Relaxed crystal structures

LiFeWO4Cl (P21/m), relaxed in r2SCAN+U:
{"group": "P2_1/m", "cell": {"a": 5.07, "b": 6.894, "c": 7.125, "beta": 91.99}, "sites": [["Li", "2a", 0, 0, 0], ["Fe", "2e", 0.3158, 0.25, 0.251], ["W", "2e", 0.4998, 0.25, 0.7637], ["O", "2e", 0.2443, 0.25, 0.9311], ["O", "2e", 0.3517, 0.25, 0.538], ["O", "4f", 0.2965, 0.5393, 0.2051], ["Cl", "2e", 0.8089, 0.25, 0.2246]]}

Fe2O3 (Cm), relaxed in r2SCAN+U:
{"group": "Cm", "cell": {"a": 10.247, "b": 5.918, "c": 8.818, "beta": 123.9}, "sites": [["Fe", "2a", 0, 0, 0], ["Fe", "2a", 0.5955, 0, 0.8329], ["Fe", "2a", 0.2363, 0, 0.4969], ["Fe", "2a", 0.2865, 0, 0.8935], ["Fe", "2a", 0.6193, 0, 0.2514], ["Fe", "4b", 0.3725, 0.2462, 0.2525], ["Fe", "2a", 0.9527, 0, 0.6151], ["O", "2a", 0.2188, 0, 0.0914], ["O", "2a", 0.7147, 0, 0.0975], ["O", "4b", 0.9524, 0.2662, 0.0841], ["O", "2a", 0.0198, 0, 0.4042], ["O", "2a", 0.5183, 0, 0.3827], ["O", "4b", 0.2856, 0.2648, 0.4098], ["O", "2a", 0.381, 0, 0.7494], ["O", "2a", 0.8776, 0, 0.7579], ["O", "4b", 0.1236, 0.2242, 0.7558]]}

Li2Fe5O8 (P1), relaxed in r2SCAN+U:
{"group": "P1", "cell": {"a": 5.52, "b": 6.551, "c": 5.12, "alpha": 90.16, "beta": 89.6, "gamma": 89.99}, "sites": [["Fe", "1a", 0.085, 0.126, 0], ["Fe", "1a", 0.9234, 0.8691, 0.5115], ["Fe", "1a", 0.5898, 0.3808, 0.0108], ["Fe", "1a", 0.4094, 0.6249, 0.5215], ["Fe", "1a", 0.4271, 0.1183, 0.5066], ["Li", "1a", 0.9219, 0.379, 0.5078], ["Li", "1a", 0.0863, 0.6247, 1.0067], ["O", "1a", 0.4103, 0.1559, 0.8979], ["O", "1a", 0.5924, 0.8604, 0.4416], ["O", "1a", 0.9113, 0.3606, 0.8968], ["O", "1a", 0.09, 0.6336, 0.3976], ["O", "1a", 0.0757, 0.1127, 0.3752], ["O", "1a", 0.9751, 0.8839, 0.8655], ["O", "1a", 0.5704, 0.3857, 0.3841], ["O", "1a", 0.4139, 0.5922, 0.8758]]}

Li3Fe5O8 (P1), relaxed in r2SCAN+U:
{"group": "P1", "cell": {"a": 5.532, "b": 6.448, "c": 5.117, "alpha": 89.66, "beta": 88.76, "gamma": 90.33}, "sites": [["Fe", "1a", 0.085, 0.126, 0], ["Fe", "1a", 0.9416, 0.869, 0.5265], ["Fe", "1a", 0.6143, 0.376, 0.0245], ["Fe", "1a", 0.4337, 0.6236, 0.5305], ["Fe", "1a", 0.4203, 0.1205, 0.5429], ["Li", "1a", 0.9405, 0.3787, 0.5201], ["Li", "1a", 0.1061, 0.6236, 1.0209], ["Li", "1a", 0.6122, 0.868, 1.0239], ["O", "1a", 0.4587, 0.1299, 0.9211], ["O", "1a", 0.6151, 0.8619, 0.4178], ["O", "1a", 0.9328, 0.3804, 0.9067], ["O", "1a", 0.1178, 0.6355, 0.4115], ["O", "1a", 0.0968, 0.1151, 0.4044], ["O", "1a", 0.9468, 0.868, 0.8902], ["O", "1a", 0.595, 0.3847, 0.3968], ["O", "1a", 0.4489, 0.6097, 0.8946]]}
